Relaxed crystal structures

CaPtSiO5 (C2/c), relaxed in r2SCAN:
{"group": "C2/c", "cell": {"a": 6.578, "b": 8.829, "c": 7.107, "beta": 115.25}, "sites": [["Ca", "4e", 0.5, 0.159, 0.25], ["Pt", "4a", 0, 0, 0.5], ["Si", "4e", 0.5, 0.1894, 0.75], ["O", "4e", 0, 0.0949, 0.75], ["O", "8f", 0.6813, 0.0723, 0.918], ["O", "8f", 0.8894, 0.2075, 0.374]]}

CaPtSiO5 (P-1), relaxed in r2SCAN:
{"group": "P-1", "cell": {"a": 5.372, "b": 5.588, "c": 7.107, "alpha": 106.58, "beta": 102.88, "gamma": 106.61}, "sites": [["Ca", "2i", 0.3509, 0.6684, 0.2136], ["Pt", "1a", 0, 0, 0], ["Pt", "1b", 0, 0, 0.5], ["Si", "2i", 0.3032, 0.6806, 0.7347], ["O", "2i", 0.941, 0.128, 0.7686], ["O", "2i", 0.5975, 0.7638, 0.9183], ["O", "2i", 0.2606, 0.3811, 0.5806], ["O", "2i", 0.6859, 0.112, 0.3884], ["O", "2i", 0.9237, 0.3262, 0.1443]]}

CdMnSiO5 (C2/c), relaxed in r2SCAN:
{"group": "C2/c", "cell": {"a": 6.484, "b": 8.466, "c": 6.898, "beta": 114.7}, "sites": [["Cd", "4e", 0.5, 0.1695, 0.25], ["Mn", "4a", 0, 0, 0.5], ["Si", "4e", 0.5, 0.1838, 0.75], ["O", "4e", 0, 0.0716, 0.75], ["O", "8f", 0.6903, 0.0633, 0.9131], ["O", "8f", 0.8976, 0.2068, 0.3848]]}

SrPtSiO5 (C2/c), relaxed in r2SCAN:
{"group": "C2/c", "cell": {"a": 6.724, "b": 9.072, "c": 7.209, "beta": 116.13}, "sites": [["Sr", "4e", 0.5, 0.1575, 0.25], ["Pt", "4a", 0, 0, 0.5], ["Si", "4e", 0.5, 0.1942, 0.75], ["O", "4e", 0, 0.087, 0.75], ["O", "8f", 0.6876, 0.0813, 0.9136], ["O", "8f", 0.9011, 0.2056, 0.3795]]}

Ca2MnPtSi2O10 (P2/c), relaxed in r2SCAN:
{"group": "P2/c", "cell": {"a": 6.521, "b": 8.712, "c": 6.97, "beta": 114.64}, "sites": [["Ca", "2f", 0.5, 0.1695, 0.25], ["Ca", "2e", 0, 0.6574, 0.25], ["Pt", "2a", 0, 0, 0], ["Mn", "2b", 0.5, 0.5, 0], ["Si", "2f", 0.5, 0.1913, 0.75], ["Si", "2e", 0, 0.6845, 0.75], ["O", "2e", 0, 0.0972, 0.75], ["O", "2f", 0.5, 0.5677, 0.75], ["O", "4g", 0.6804, 0.0712, 0.919], ["O", "4g", 0.8905, 0.2108, 0.3781], ["O", "4g", 0.19, 0.5691, 0.9139], ["O", "4g", 0.3973, 0.7032, 0.3842]]}

Ca2PtTiSi2O10 (Pc), relaxed in r2SCAN:
{"group": "Pc", "cell": {"a": 6.584, "b": 8.752, "c": 7.082, "beta": 114.48}, "sites": [["Ca", "2a", 0.5, 0.1673, 0.25], ["Ca", "2a", 0.0005, 0.6615, 0.2413], ["Pt", "2a", 0.0008, 0, -0.0046], ["Ti", "2a", 0.5, 0.4974, 0.0028], ["Si", "2a", 0.5011, 0.1851, 0.7459], ["Si", "2a", -0.0001, 0.6859, 0.7447], ["O", "2a", 0.0004, 0.0943, 0.7452], ["O", "2a", 0.5001, 0.5714, 0.745], ["O", "2a", 0.6811, 0.0668, 0.9125], ["O", "2a", 0.3213, 0.0666, 0.5789], ["O", "2a", 0.8914, 0.21, 0.3723], ["O", "2a", 0.1094, 0.2098, 0.1184], ["O", "2a", 0.1856, 0.57, 0.9049], ["O", "2a", 0.8138, 0.5704, 0.5845], ["O", "2a", 0.3978, 0.7091, 0.3753], ["O", "2a", 0.6028, 0.7085, 0.1157]]}

Ca2PtHfSi2O10 (P-1), relaxed in r2SCAN:
{"group": "P-1", "cell": {"a": 6.621, "b": 8.844, "c": 7.271, "alpha": 90.81, "beta": 113.98, "gamma": 88.78}, "sites": [["Pt", "1a", 0, 0, 0], ["Pt", "1b", 0, 0, 0.5], ["Hf", "1e", 0.5, 0.5, 0], ["Hf", "1h", 0.5, 0.5, 0.5], ["Ca", "2i", 0.5099, 0.1598, 0.2186], ["Ca", "2i", 0.0095, 0.6659, 0.2117], ["Si", "2i", 0.4943, 0.1803, 0.7496], ["Si", "2i", 0.9959, 0.6902, 0.7504], ["O", "2i", -0.0064, 0.0906, 0.7487], ["O", "2i", 0.4893, 0.5905, 0.7485], ["O", "2i", 0.6794, 0.0718, 0.9253], ["O", "2i", 0.3224, 0.0585, 0.5963], ["O", "2i", 0.8973, 0.2068, 0.372], ["O", "2i", 0.1214, 0.2029, 0.1305], ["O", "2i", 0.176, 0.5821, 0.9251], ["O", "2i", 0.8272, 0.5663, 0.6045], ["O", "2i", 0.3984, 0.7135, 0.366], ["O", "2i", 0.619, 0.7129, 0.1309]]}

CaPtSiO5 (P212121), relaxed in r2SCAN:
{"group": "P2_12_12_1", "cell": {"a": 7.857, "b": 6.291, "c": 7.862}, "sites": [["Ca", "4a", -0.1092, 0.7106, 0.6194], ["Pt", "4a", 1.0029, -0.0061, 0.2568], ["Si", "4a", 0.8134, 0.257, 0.5412], ["O", "4a", 0.0884, 0.7386, 0.3858], ["O", "4a", 0.1198, 0.2495, 0.3601], ["O", "4a", -0.0528, 0.3364, 0.6773], ["O", "4a", 0.8302, 0.0263, 0.4484], ["O", "4a", 0.7966, 0.4493, 0.4005]]}

CaPtSiO5 (Pbam), relaxed in r2SCAN:
{"group": "Pbam", "cell": {"a": 7.176, "b": 8.31, "c": 5.855}, "sites": [["Ca", "4g", 0.1293, 0.166, 0], ["Pt", "4f", 0, 0.5, 0.2543], ["Si", "4h", 0.3995, 0.3608, 0.5], ["O", "4e", 0, 0, 0.3078], ["O", "4g", 0.1708, 0.441, 0], ["O", "4h", 0.175, 0.4254, 0.5], ["O", "8i", 0.3954, 0.2264, 0.2705]]}
